Relaxed point defects in PtSeO3 (P21/m)

Each is one defect in a periodic cell, named by the atoms that it adds and removes. Nearby atoms may have rearranged, and its site needn't be the most stable one. Unless it was free, the lattice is the bulk crystal's, which may come from another functional.

One Pt vacancy (O36Pt11Se12, charge -2), loosely relaxed in r2SCAN+rVV10:
59
Lattice="5.2059 6.7731 -4.3254 5.2059 -6.7731 -4.3254 -10.5474 0 -3.6206" pbc="T T T"
Se -2.018 1.722 -10.226
O 6.757 -0.29 -9.582
O 1.419 -0.362 -9.454
O -0.366 1.699 -9.262
O -3.611 -2.947 -9.099
O -3.709 -0.274 -9.089
O -3.831 3.665 -9.047
Pt 5.156 0.021 -8.418
Pt -0.119 -3.431 -8.208
Pt -0.114 -0.002 -8.225
Pt -0.059 3.371 -8.184
Pt -5.237 -3.328 -7.976
O 8.738 0.428 -7.578
O 3.555 -3.729 -7.304
O 5.509 -1.648 -7.332
O 3.509 0.336 -7.308
O 3.526 3.044 -7.256
O 0.166 -1.724 -7.157
O -1.745 -3.788 -7.056
O 0.255 5.073 -7.105
O -1.655 0.36 -6.97
O -1.648 3.052 -7.005
O -4.989 -1.654 -6.842
O -5.249 4.938 -6.757
Se 7.167 -1.6 -6.482
Se 1.788 -1.724 -6.288
Se 3.242 1.675 -6.292
Se 1.871 5.131 -6.225
Se -2.005 -5.132 -6.052
Se 3.519 -5.023 -6.142
Se -3.653 5.021 -6.133
Se -3.376 -1.676 -5.984
Se -1.923 1.722 -5.99
Se -7.302 1.599 -5.795
O 5.117 -4.939 -5.52
O 4.855 1.652 -5.433
O 1.512 -3.054 -5.273
O 1.521 -0.362 -5.308
O -0.39 -5.074 -5.171
O 1.611 3.787 -5.221
O -0.3 1.722 -5.121
O -3.66 -3.045 -5.019
O -3.643 -0.338 -4.967
O -3.689 3.726 -4.973
O -5.643 1.646 -4.945
O -8.87 -0.43 -4.699
Pt 5.207 -0.001 -4.328
Pt 5.102 3.329 -4.303
Pt -0.074 -3.374 -4.09
Pt -0.019 0 -4.052
Pt -0.017 3.43 -4.07
Pt -5.289 -0.02 -3.855
O 3.697 -3.668 -3.229
O 3.574 0.272 -3.187
O 3.477 2.945 -3.177
O 0.233 -1.701 -3.015
O -1.551 0.36 -2.821
O -6.892 0.288 -2.694
Se 1.885 -1.725 -2.05

One Pt vacancy (O36Pt11Se12, charge -1, atomic moments summing to 1 μB), loosely relaxed in r2SCAN+rVV10:
59
Lattice="5.2059 6.7731 -4.3254 5.2059 -6.7731 -4.3254 -10.5474 0 -3.6206" pbc="T T T"
Se -2.023 1.725 -10.243
O 6.749 -0.286 -9.572
O 1.409 -0.358 -9.463
O -0.391 1.705 -9.243
O -3.608 -2.934 -9.094
O -3.717 -0.256 -9.103
O -3.847 3.656 -9.032
Pt 5.145 0.021 -8.417
Pt -0.114 -3.428 -8.22
Pt -0.115 -0.002 -8.231
Pt -0.059 3.376 -8.184
Pt -5.231 -3.323 -7.982
O 8.764 0.435 -7.588
O 3.546 -3.721 -7.297
O 5.507 -1.647 -7.333
O 3.503 0.334 -7.302
O 3.529 3.049 -7.255
O 0.18 -1.72 -7.18
O -1.735 -3.786 -7.067
O 0.271 5.072 -7.114
O -1.642 0.355 -6.969
O -1.637 3.056 -6.997
O -4.949 -1.657 -6.865
O -5.231 4.918 -6.772
Se 7.164 -1.589 -6.486
Se 1.794 -1.722 -6.282
Se 3.211 1.679 -6.304
Se 1.877 5.132 -6.208
Se -2.01 -5.134 -6.07
Se 3.497 -5.022 -6.149
Se -3.631 5.02 -6.128
Se -3.344 -1.682 -5.972
Se -1.929 1.72 -5.995
Se -7.299 1.588 -5.79
O 5.097 -4.919 -5.504
O 4.815 1.656 -5.411
O 1.503 -3.057 -5.28
O 1.508 -0.356 -5.308
O -0.405 -5.074 -5.163
O 1.601 3.785 -5.211
O -0.315 1.718 -5.097
O -3.662 -3.052 -5.021
O -3.636 -0.336 -4.974
O -3.681 3.719 -4.979
O -5.642 1.645 -4.944
O -8.899 -0.436 -4.688
Pt 5.207 0 -4.327
Pt 5.096 3.321 -4.293
Pt -0.074 -3.378 -4.091
Pt -0.019 3.425 -4.056
Pt -0.019 0 -4.046
Pt -5.275 -0.02 -3.857
O 3.712 -3.657 -3.243
O 3.582 0.255 -3.173
O 3.474 2.933 -3.182
O 0.257 -1.706 -3.033
O -1.543 0.356 -2.814
O -6.883 0.283 -2.705
Se 1.889 -1.727 -2.032

One interstitial O atom (O37Pt12Se12, charge -2), loosely relaxed in r2SCAN+rVV10:
61
Lattice="5.2059 6.7731 -4.3254 5.2059 -6.7731 -4.3254 -10.5474 0 -3.6206" pbc="T T T"
Se -2.085 1.72 -10.022
O 1.578 -0.35 -9.3
O -0.423 1.722 -9.215
O -3.893 -3.027 -9.067
O -3.881 -0.327 -9.042
O -3.88 3.773 -9.041
Pt 10.251 0 -8.611
Pt 5.295 0.086 -8.476
Pt 0.044 -3.359 -8.202
Pt -0.044 0.021 -8.182
Pt -0.043 3.421 -8.179
O 5.439 -1.683 -7.376
O 8.695 0.361 -7.39
O 3.568 -3.712 -7.34
O 3.674 0.371 -7.323
O 3.671 3.065 -7.331
O -1.622 -3.654 -7.203
O 0.319 -1.663 -7.117
O 0.319 5.107 -7.116
O -3.738 -5.051 -7.018
O -1.662 0.37 -7.048
O -1.658 3.079 -7.04
O -5.133 -1.668 -6.807
O -5.128 5.114 -6.803
Se 3.202 -5.056 -6.36
Se 6.975 -1.678 -6.418
Se 3.268 1.721 -6.395
Se -2.247 -5.047 -6.292
Se 1.947 -1.645 -6.251
Se 1.946 5.083 -6.251
Se -3.422 -1.691 -6.066
Se -3.416 5.139 -6.063
Se -1.925 1.723 -6.047
Se -7.216 1.722 -5.614
O 4.719 -5.053 -5.339
O 1.714 -2.993 -5.261
O 4.773 1.725 -5.299
O 1.635 3.739 -5.252
O 1.714 6.43 -5.256
O -0.001 -5.054 -5.206
O 1.635 -0.303 -5.246
O -0.283 1.718 -5.219
O -3.57 -0.311 -5.088
O -3.56 3.758 -5.087
O -3.633 -2.975 -4.981
O -5.496 1.723 -4.944
O -9.096 -0.302 -4.742
Pt 5.041 -3.333 -4.284
Pt 0.089 -3.42 -4.154
Pt 5.074 0.024 -4.246
Pt 5.076 3.423 -4.242
Pt 0.004 0.043 -4.117
Pt 0 3.399 -4.123
Pt -5.167 0.034 -3.871
O 3.484 -3.695 -3.065
O 0.227 -1.654 -3.052
O -1.642 0.371 -3.017
O 3.513 0.379 -3.03
O 3.512 3.067 -3.026
O -6.826 0.321 -2.858
Se 1.768 -1.652 -2.095

One interstitial O atom (O37Pt12Se12, charge -1, atomic moments summing to 0.9 μB), loosely relaxed in r2SCAN+rVV10:
61
Lattice="5.2059 6.7731 -4.3254 5.2059 -6.7731 -4.3254 -10.5474 0 -3.6206" pbc="T T T"
Se -2.067 1.721 -10.009
O 1.584 -0.35 -9.306
O -0.411 1.725 -9.205
O -3.896 -3.038 -9.088
O -3.86 -0.331 -9.038
O -3.867 3.767 -9.045
Pt 10.252 -0.001 -8.607
Pt 5.26 0.083 -8.455
Pt 0.032 -3.363 -8.221
Pt -0.037 0.023 -8.179
Pt -0.037 3.427 -8.173
O 5.488 -1.661 -7.405
O 8.7 0.363 -7.383
O 3.597 -3.701 -7.336
O 3.65 0.366 -7.295
O 3.651 3.066 -7.296
O -1.645 -3.647 -7.231
O 0.308 -1.674 -7.126
O 0.303 5.122 -7.117
O -1.649 0.37 -7.039
O -1.648 3.079 -7.035
O -3.792 -5.025 -6.947
O -5.115 -1.675 -6.807
O -5.124 5.111 -6.807
Se 3.226 -5.053 -6.374
Se 7.019 -1.68 -6.402
Se -2.25 -5.039 -6.343
Se 1.929 -1.667 -6.26
Se 3.272 1.718 -6.348
Se 1.928 5.106 -6.258
Se -3.415 5.131 -6.06
Se -3.411 -1.681 -6.048
Se -1.913 1.724 -6.042
Se -7.222 1.718 -5.655
O 4.726 -5.057 -5.336
O 1.667 -3.013 -5.261
O 1.643 -0.319 -5.26
O 4.79 1.717 -5.302
O 1.643 3.755 -5.266
O -0.268 1.72 -5.21
O 1.674 6.449 -5.249
O -0.133 -5.058 -5.13
O -3.577 -0.301 -5.073
O -3.572 3.751 -5.083
O -3.618 -2.97 -4.968
O -5.508 1.723 -4.967
O -9.108 -0.301 -4.755
Pt 5.055 -3.339 -4.283
Pt 5.093 0.013 -4.248
Pt 5.089 3.422 -4.248
Pt 0.051 -3.423 -4.134
Pt 0.02 0.033 -4.13
Pt 0.025 3.405 -4.127
Pt -5.179 0.042 -3.885
O 3.497 -3.698 -3.062
O 0.272 -1.675 -3.084
O 3.516 0.37 -3.058
O 3.512 3.068 -3.055
O -1.615 0.37 -3.018
O -6.858 0.332 -2.896
Se 1.802 -1.653 -2.079

One interstitial Se atom (O36Pt12Se13, charge +4), loosely relaxed in r2SCAN+rVV10:
61
Lattice="5.2059 6.7731 -4.3254 5.2059 -6.7731 -4.3254 -10.5474 0 -3.6206" pbc="T T T"
O -1.591 0.551 -10.952
Se -0.147 1.436 -10.413
O 1.439 -0.432 -9.235
O -3.767 3.657 -9.073
O -3.785 -0.366 -8.954
O -0.961 1.912 -8.878
O -3.899 -3.116 -8.847
Pt 5.61 -0.027 -8.453
Pt -0.242 0.063 -8.152
Pt -0.239 -3.4 -8.135
Pt -0.276 3.494 -7.93
O 3.822 -3.729 -7.428
O 5.851 -1.754 -7.413
O 3.923 0.289 -7.405
O 3.909 3.019 -7.372
Se 7.14 1.927 -7.301
O 0.157 -1.647 -7.171
O -1.731 -6.457 -6.86
O -1.764 0.362 -6.918
O -5.13 5.05 -6.904
O 0.252 5.153 -6.909
O -1.68 -3.717 -6.765
O -5.303 -1.747 -6.802
O -1.77 3.135 -6.664
Se 1.907 -1.664 -6.531
Se 3.46 1.636 -6.463
Se 2.009 5.015 -6.374
Se 7.204 -1.781 -6.152
Se -3.508 5.004 -5.951
Se -3.632 -1.754 -5.937
Se -1.841 -5.121 -5.834
Se -7.327 1.685 -5.807
Se -1.912 1.666 -5.823
O 1.735 -3.054 -5.56
O 1.798 -0.35 -5.471
O 4.724 -5.124 -5.403
O 1.851 3.652 -5.383
O 4.919 1.643 -5.347
O 1.993 6.344 -5.283
O -0.063 -5.155 -5.248
O -0.15 1.661 -5.234
O -3.842 -0.392 -4.965
O -3.907 3.641 -5.044
O -3.969 -3.105 -4.94
O -5.768 1.646 -4.826
O -8.997 -0.382 -4.738
Pt 5.096 6.672 -4.412
Pt 4.914 -3.437 -4.262
Pt 5.09 -0.066 -4.279
Pt 5.17 3.353 -4.324
Pt 0.305 -3.443 -4.202
Pt 0.251 -0.038 -4.232
Pt 0.281 3.339 -4.175
Pt -5.378 -0.012 -3.743
O 3.123 -3.649 -3.371
O 0.634 -1.729 -3.184
O 3.469 0.323 -3.177
O -1.364 0.25 -3.088
O 3.586 3.038 -3.146
Se -1.89 1.649 -2.277
Se 2.076 -1.71 -2.017

One interstitial Se atom (O36Pt12Se13, charge +2), loosely relaxed in r2SCAN+rVV10:
61
Lattice="5.2059 6.7731 -4.3254 5.2059 -6.7731 -4.3254 -10.5474 0 -3.6206" pbc="T T T"
Se -2.024 1.695 -10.224
O -3.685 -3.04 -9.221
O -3.604 -0.359 -9.184
O 1.403 -0.35 -9.235
O -0.526 1.698 -9.196
O -3.61 3.742 -9.205
Pt 5.309 -0.023 -8.436
Pt -0.279 -3.393 -8.068
Pt -0.234 -0.006 -8.124
Pt -0.234 3.401 -8.121
Pt -5.191 -0.025 -8.013
Pt -5.19 3.408 -8.02
O 8.896 0.337 -7.577
Se -3.673 -5.077 -7.391
O 5.505 -1.722 -7.386
O 3.541 -3.706 -7.328
O 3.709 0.343 -7.266
O 3.708 3.042 -7.263
O -4.937 -1.725 -6.957
O 0.087 -1.684 -7.037
O -1.853 0.346 -7.002
O -1.853 3.049 -6.996
O -4.939 5.112 -6.966
O 0.093 5.075 -7.033
O -1.779 -6.41 -6.793
O -1.781 -3.746 -6.793
Se 7.155 -1.686 -6.594
Se 3.177 -5.078 -6.403
Se 1.785 -1.619 -6.323
Se 3.441 1.693 -6.267
Se 1.792 5.009 -6.322
Se -7.249 1.695 -5.997
Se -2.071 1.696 -5.995
Se -3.429 -1.667 -5.839
Se -3.434 5.056 -5.842
Se -1.822 -5.078 -5.622
O 4.813 -5.079 -5.505
O 5.087 1.691 -5.432
O 1.669 -2.965 -5.285
O 1.56 -0.277 -5.308
O 1.563 3.666 -5.312
O 1.676 6.355 -5.282
O -0.072 -5.08 -5.183
O -0.398 1.696 -5.219
O -3.917 -0.312 -4.951
O -3.926 3.701 -4.959
O -3.799 -3.032 -4.905
O -8.887 -0.351 -4.888
O -5.83 1.693 -4.783
Pt 5.266 -3.382 -4.413
Pt -0.052 0.022 -4.153
Pt -0.048 3.369 -4.153
Pt 0.1 -3.365 -4.109
Pt -5.48 0.009 -3.742
O 3.689 -3.72 -3.25
O 3.756 0.317 -3.255
O 3.763 3.072 -3.249
O 0.292 -1.66 -3.063
O -1.672 0.322 -3.006
Se 1.945 -1.695 -2.274
Pt 0.06 -0.004 -0.09

One interstitial Se atom (O36Pt12Se13, charge +3, atomic moments summing to 0.8 μB), loosely relaxed in r2SCAN+rVV10:
61
Lattice="5.2059 6.7731 -4.3254 5.2059 -6.7731 -4.3254 -10.5474 0 -3.6206" pbc="T T T"
O -1.524 0.56 -10.941
Se -0.092 1.48 -10.448
O 1.45 -0.434 -9.225
O -3.782 -0.37 -8.974
O -3.73 3.712 -9.006
O -3.874 -3.104 -8.888
O -0.883 1.879 -8.883
Pt 5.505 -0.061 -8.457
Pt -0.235 -3.404 -8.136
Pt -0.223 0.04 -8.125
Pt -0.252 3.484 -7.936
Se 7.228 1.89 -7.484
O 3.772 -3.764 -7.428
O 5.755 -1.77 -7.401
O 3.844 0.293 -7.392
O 3.907 3.023 -7.374
O 0.168 -1.67 -7.146
O -1.76 -6.444 -6.89
O -1.766 0.349 -6.918
O -5.102 5.067 -6.901
O 0.229 5.155 -6.923
O -1.703 -3.716 -6.792
O -5.263 -1.729 -6.799
O -1.755 3.115 -6.682
Se 1.914 -1.671 -6.514
Se 3.45 1.656 -6.444
Se 1.975 5.012 -6.351
Se 7.174 -1.765 -6.213
Se -3.602 -1.735 -5.929
Se -3.49 5.006 -5.943
Se -1.855 -5.116 -5.849
Se -7.339 1.688 -5.821
Se -1.913 1.655 -5.83
O 1.752 -3.065 -5.547
O 4.727 -5.105 -5.4
O 1.786 -0.365 -5.448
O 4.917 1.651 -5.355
O 1.805 3.647 -5.367
O -0.104 -5.164 -5.25
O 1.924 6.329 -5.26
O -0.167 1.632 -5.219
O -3.831 -0.378 -4.954
O -3.892 3.642 -5.035
O -3.938 -3.089 -4.936
O -9.008 -0.331 -4.804
O -5.774 1.654 -4.839
Pt 5.128 6.685 -4.421
Pt 4.943 -3.408 -4.262
Pt 5.103 -0.053 -4.285
Pt 5.172 3.366 -4.308
Pt 0.304 -3.446 -4.205
Pt 0.236 -0.067 -4.213
Pt 0.234 3.313 -4.162
Pt -5.39 -0.004 -3.753
O 3.209 -3.583 -3.269
O 0.644 -1.754 -3.178
O 3.48 0.328 -3.186
O 3.566 3.04 -3.156
O -1.373 0.222 -3.051
Se -1.908 1.622 -2.248
Se 2.095 -1.722 -1.985

One interstitial Se atom (O36Pt12Se13, charge +1, atomic moments summing to 0.8 μB), loosely relaxed in r2SCAN+rVV10:
61
Lattice="5.2059 6.7731 -4.3254 5.2059 -6.7731 -4.3254 -10.5474 0 -3.6206" pbc="T T T"
Se -2.081 1.672 -10.154
O 1.464 -0.363 -9.27
O -3.798 -3.078 -9.205
O -0.517 1.693 -9.206
O -3.704 3.728 -9.151
O -3.696 -0.396 -9.133
Pt 5.339 -0.013 -8.46
Pt -0.124 -3.355 -8.088
Pt -0.154 0.002 -8.146
Pt -0.208 3.402 -8.142
Pt -5.288 -0.054 -7.97
Pt -5.288 3.381 -7.969
O 8.755 0.313 -7.517
O 3.542 -3.71 -7.391
O 5.489 -1.727 -7.412
Se -3.712 -5.095 -7.323
O 3.727 0.352 -7.312
O 3.765 3.052 -7.278
O 0.244 -1.653 -7.066
O 0.122 5.083 -7.057
O -1.783 0.335 -7.022
O -1.823 3.04 -7.021
O -5.029 -1.763 -6.92
O -5.065 5.088 -6.915
O -1.723 -6.333 -6.819
O -1.541 -3.59 -6.715
Se 3.137 -5.083 -6.48
Se 7.094 -1.718 -6.546
Se 1.909 -1.605 -6.295
Se 3.43 1.695 -6.316
Se 1.823 5.013 -6.343
Se -2.023 1.684 -6.018
Se -3.456 5.083 -5.961
Se -3.462 -1.676 -5.904
Se -7.265 1.685 -5.884
Se -1.784 -4.957 -5.692
O 4.692 -5.101 -5.483
O 5.02 1.664 -5.39
O 1.75 -2.961 -5.279
O 1.638 -0.272 -5.278
O -0.346 1.694 -5.253
O 1.594 3.672 -5.33
O 1.712 6.354 -5.3
O 0.004 -5.082 -5.182
O -3.825 3.701 -5.06
O -3.897 -0.312 -5.001
O -3.762 -3.011 -4.903
O -9.001 -0.367 -4.836
O -5.751 1.726 -4.797
Pt 5.155 -3.424 -4.385
Pt 5.11 6.733 -4.388
Pt -0.013 0.023 -4.172
Pt -0.022 3.366 -4.179
Pt 0.167 -3.375 -4.117
Pt -5.435 0.035 -3.758
O 3.589 -3.75 -3.198
O 3.697 0.306 -3.167
O 3.661 3.044 -3.204
O 0.296 -1.658 -3.082
O -1.676 0.326 -3.088
Se 1.896 -1.699 -2.203

One interstitial Pt atom (O36Pt13Se12, charge +2), loosely relaxed in r2SCAN+rVV10:
61
Lattice="5.2059 6.7731 -4.3254 5.2059 -6.7731 -4.3254 -10.5474 0 -3.6206" pbc="T T T"
Se -1.982 1.697 -10.25
O -3.64 -3.052 -9.233
O -3.591 -0.364 -9.21
O 1.405 -0.335 -9.228
O -0.482 1.7 -9.214
O -3.595 3.757 -9.218
Pt 5.268 -0.024 -8.416
Pt -0.294 -3.388 -8.084
Pt -0.244 -0.002 -8.133
Pt -0.244 3.4 -8.129
Pt -5.166 -0.024 -8.019
Pt -5.167 3.409 -8.024
O 8.943 0.339 -7.593
Pt -3.443 -5.084 -7.416
O 5.485 -1.727 -7.37
O 3.521 -3.705 -7.284
O 3.677 0.338 -7.231
O 3.675 3.035 -7.229
O -4.902 -1.738 -6.974
O 0.036 -1.684 -7.033
O -1.868 0.35 -7.016
O -1.867 3.048 -7.007
O -4.908 5.123 -6.979
O 0.048 5.077 -7.028
O -1.845 -6.373 -6.843
O -1.846 -3.791 -6.844
Se 7.16 -1.695 -6.614
Se 3.207 -5.076 -6.344
Se 1.733 -1.618 -6.317
Se 1.745 5.009 -6.311
Se 3.441 1.686 -6.22
Se -7.205 1.692 -5.992
Se -2.1 1.697 -6.008
Se -3.423 -1.679 -5.834
Se -3.43 5.069 -5.838
Se -1.844 -5.081 -5.561
O 4.893 -5.079 -5.513
O 5.104 1.69 -5.435
O 1.614 -2.963 -5.276
O 1.512 -0.276 -5.303
O 1.518 3.664 -5.304
O 1.627 6.353 -5.267
O -0.085 -5.082 -5.18
O -0.44 1.697 -5.203
O -3.797 -3.046 -4.898
O -8.862 -0.327 -4.921
O -3.911 -0.331 -4.932
O -3.92 3.722 -4.939
O -5.764 1.693 -4.823
Pt 5.318 -3.403 -4.432
Pt 0.054 -3.363 -4.095
Pt -0.091 0.023 -4.138
Pt -0.083 3.368 -4.134
Pt -5.495 0.005 -3.755
O 3.737 -3.723 -3.273
O 3.776 0.314 -3.261
O 3.778 3.069 -3.261
O 0.263 -1.659 -3.05
O -1.695 0.329 -2.968
Se 1.942 -1.687 -2.299
Pt 0.109 0.019 -0.105

One interstitial Pt atom (O36Pt13Se12, charge +1, atomic moments summing to 0.9 μB), loosely relaxed in r2SCAN+rVV10:
61
Lattice="5.2059 6.7731 -4.3254 5.2059 -6.7731 -4.3254 -10.5474 0 -3.6206" pbc="T T T"
Se -2.05 1.696 -10.203
O 1.44 -0.327 -9.251
O -3.739 -3.069 -9.202
O -3.657 -0.383 -9.162
O -0.492 1.697 -9.239
O -3.664 3.775 -9.172
Pt 5.307 -0.011 -8.425
Pt -0.206 0.007 -8.155
Pt -0.2 3.384 -8.151
Pt -0.193 -3.379 -8.091
Pt -5.228 -0.025 -7.974
Pt -5.232 3.414 -7.98
O 8.825 0.339 -7.558
Pt -3.487 -5.081 -7.402
O 5.473 -1.731 -7.382
O 3.501 -3.71 -7.349
O 3.709 3.036 -7.251
O 3.71 0.343 -7.249
O 0.117 -1.664 -7.054
O 0.136 5.052 -7.05
O -1.833 0.346 -7.037
O -1.83 3.047 -7.032
O -4.99 -1.744 -6.936
O -4.999 5.135 -6.943
O -1.705 -6.426 -6.834
O -1.718 -3.753 -6.837
Se 7.11 -1.714 -6.567
Se 3.163 -5.074 -6.401
Se 1.799 -1.605 -6.306
Se 3.441 1.691 -6.252
Se 1.814 4.998 -6.298
Se -2.076 1.696 -6.034
Se -3.435 -1.715 -5.909
Se -7.198 1.692 -5.886
Se -3.446 5.101 -5.913
Se -1.834 -5.091 -5.67
O 4.785 -5.075 -5.497
O 5.067 1.693 -5.394
O 1.662 -2.954 -5.28
O 1.555 -0.266 -5.29
O 1.563 3.659 -5.286
O 1.671 6.348 -5.272
O -0.037 -5.08 -5.17
O -0.416 1.697 -5.23
O -3.834 -0.35 -4.99
O -3.851 3.739 -4.997
O -3.759 -3.058 -4.923
O -8.953 -0.31 -4.883
O -5.69 1.691 -4.812
Pt 5.192 -3.391 -4.411
Pt -0.074 0.029 -4.153
Pt -0.069 3.365 -4.151
Pt 0.096 -3.373 -4.104
Pt -5.387 -0.011 -3.765
O 3.619 -3.721 -3.231
O 3.728 0.321 -3.194
O 3.732 3.063 -3.19
O 0.258 -1.652 -3.064
O -1.71 0.335 -3.029
Se 1.896 -1.666 -2.249
Pt -0.017 0.012 -0.089

O in place of one Se atom (O37Pt12Se11, charge -2), loosely relaxed in r2SCAN+rVV10:
60
Lattice="5.2059 6.7731 -4.3254 5.2059 -6.7731 -4.3254 -10.5474 0 -3.6206" pbc="T T T"
Se -2.12 1.69 -10.163
O 1.461 -0.2 -9.278
O -0.522 1.697 -9.23
O -3.762 -3.124 -9.107
O -3.741 -0.442 -9.066
O -3.757 3.816 -9.084
Pt 5.366 0.026 -8.353
Pt -0.071 -3.378 -8.204
Pt -0.197 0.015 -8.169
Pt -0.2 3.38 -8.167
Pt -5.298 -0.044 -7.865
Pt -5.305 3.42 -7.87
O 8.772 0.332 -7.495
O -1.763 -3.896 -7.329
O 3.449 -3.734 -7.262
O 5.38 -1.8 -7.311
O 3.754 0.337 -7.202
O 3.757 3.039 -7.196
O 0.113 -1.679 -7.078
O -1.847 0.338 -7.065
O -1.848 3.056 -7.062
O 0.119 5.069 -7.069
O -4.996 -1.767 -6.839
O -5.006 5.145 -6.845
O -1.67 -5.079 -6.511
Se 6.997 -1.77 -6.501
Se 3.161 -5.078 -6.263
Se 1.773 -1.583 -6.279
Se 3.406 1.687 -6.254
Se 1.78 4.972 -6.274
Se -2.15 1.697 -6.086
Se -3.364 -1.867 -5.934
Se -3.371 5.257 -5.946
Se -7.137 1.686 -5.705
O 4.816 -5.082 -5.415
O 1.462 -0.237 -5.28
O 4.972 1.686 -5.267
O 1.47 3.624 -5.28
O 1.7 -2.9 -5.227
O -0.525 1.698 -5.226
O 1.711 6.286 -5.215
O 0.346 -5.081 -4.963
O -3.581 -0.501 -4.952
O -5.453 1.691 -4.973
O -3.583 3.893 -4.96
O -3.739 -3.181 -4.941
O -8.971 -0.278 -4.788
Pt 5.179 -6.747 -4.33
Pt 5.184 -3.425 -4.319
Pt -0.16 0.055 -4.109
Pt -0.15 3.334 -4.104
Pt 0.15 -3.412 -4.037
Pt -5.275 -0.007 -3.872
O 3.561 -3.726 -3.171
O 3.641 0.333 -3.103
O 3.637 3.039 -3.102
O 0.148 -1.587 -2.995
O -6.972 0.513 -3.008
O -1.767 0.354 -2.946
Se 1.771 -1.629 -2.193

O in place of one Se atom (O37Pt12Se11, charge -1, atomic moments summing to 0.9 μB), loosely relaxed in r2SCAN+rVV10:
60
Lattice="5.2059 6.7731 -4.3254 5.2059 -6.7731 -4.3254 -10.5474 0 -3.6206" pbc="T T T"
Se -2.097 1.695 -10.138
O 1.446 -0.222 -9.285
O -0.503 1.699 -9.22
O -3.761 -3.101 -9.089
O -3.741 -0.405 -9.086
O -3.757 3.789 -9.102
Pt 5.293 0.021 -8.394
Pt -0.085 -3.392 -8.189
Pt -0.199 0.007 -8.165
Pt -0.195 3.386 -8.157
Pt -5.309 -0.032 -7.889
Pt -5.317 3.411 -7.894
O 8.764 0.341 -7.492
O 3.515 -3.726 -7.271
O 5.459 -1.754 -7.348
O -1.745 -3.892 -7.246
O 3.701 0.333 -7.216
O 3.696 3.033 -7.216
O 0.107 -1.688 -7.076
O 0.121 5.078 -7.063
O -1.824 0.343 -7.03
O -1.823 3.053 -7.025
O -5.033 5.126 -6.853
O -5.018 -1.743 -6.843
Se 7.066 -1.758 -6.464
O -1.678 -5.077 -6.437
Se 3.224 -5.077 -6.286
Se 1.769 -1.626 -6.299
Se 3.371 1.683 -6.254
Se 1.784 5.009 -6.289
Se -2.108 1.697 -6.041
Se -3.404 5.23 -5.951
Se -3.392 -1.839 -5.938
Se -7.143 1.685 -5.727
O 4.841 -5.078 -5.401
O 1.643 -2.951 -5.251
O 1.505 -0.276 -5.293
O 4.956 1.687 -5.313
O 1.518 3.657 -5.29
O -0.462 1.696 -5.204
O 1.664 6.33 -5.232
O 0.156 -5.09 -4.985
O -3.616 -0.475 -4.955
O -5.474 1.69 -4.966
O -3.624 3.867 -4.967
O -3.751 -3.159 -4.948
O -8.984 -0.289 -4.784
Pt 5.17 -6.754 -4.321
Pt 5.175 -3.406 -4.315
Pt 0.069 -3.418 -4.084
Pt -0.095 0.036 -4.114
Pt -0.082 3.349 -4.107
Pt -5.285 0.007 -3.853
O 3.555 -3.726 -3.169
O 3.632 0.336 -3.125
O 3.628 3.035 -3.123
O 0.225 -1.641 -3.038
O -1.698 0.344 -2.95
O -6.948 0.507 -2.919
Se 1.835 -1.634 -2.159

O in place of one Se atom (O37Pt12Se11, charge +1, atomic moments summing to 0.9 μB), loosely relaxed in r2SCAN+rVV10:
60
Lattice="5.2059 6.7731 -4.3254 5.2059 -6.7731 -4.3254 -10.5474 0 -3.6206" pbc="T T T"
Pt -0.153 0.006 -12.248
Se -2.077 1.693 -10.124
O 1.421 -0.275 -9.283
O -0.504 1.696 -9.164
O -3.741 -3.052 -9.062
O -3.755 -0.341 -9.073
O -3.759 3.725 -9.078
Pt 5.284 0.044 -8.433
Pt -0.121 -3.44 -8.161
Pt -0.186 -0.002 -8.122
Pt -0.189 3.391 -8.12
Pt -5.356 -3.393 -7.922
Pt -5.352 -0.014 -7.918
Pt -5.357 3.392 -7.922
O 8.792 0.336 -7.475
O 5.566 -1.701 -7.41
O 3.625 -3.725 -7.285
O 3.688 0.317 -7.266
O 3.682 3.045 -7.267
O 0.148 -1.728 -7.08
O 0.157 5.112 -7.077
O -1.631 -6.316 -7.02
O -1.639 -3.864 -7.021
O -1.784 0.327 -6.955
O -5.054 -1.709 -6.854
O -1.784 3.056 -6.949
O -5.059 5.088 -6.862
O -1.885 -5.085 -6.38
Se 7.128 -1.699 -6.414
Se 3.315 -5.083 -6.312
Se 1.823 -1.681 -6.308
Se 3.327 1.681 -6.325
Se 1.833 5.057 -6.304
Se -2.014 1.691 -5.967
Se -3.456 -1.78 -5.929
Se -3.463 5.163 -5.935
Se -7.264 1.687 -5.815
O 4.899 -5.081 -5.371
O 1.644 -3.024 -5.281
O 1.596 -0.329 -5.307
O 4.887 1.687 -5.339
O 1.6 3.701 -5.314
O 1.658 6.399 -5.269
O -0.338 1.689 -5.179
O -0.076 -5.093 -5.018
O -3.744 -0.393 -4.965
O -3.744 3.785 -4.962
O -3.777 -3.107 -4.944
O -5.609 1.689 -4.944
O -8.964 -0.334 -4.753
Pt 0.069 -3.452 -4.112
Pt 0.009 -0.001 -4.125
Pt 0.019 3.375 -4.123
Pt -5.321 0.05 -3.833
O 3.58 -3.73 -3.157
O 3.582 0.327 -3.16
O 3.578 3.044 -3.161
O 0.348 -1.702 -3.091
O -1.583 0.326 -2.955
Se 1.91 -1.694 -2.099
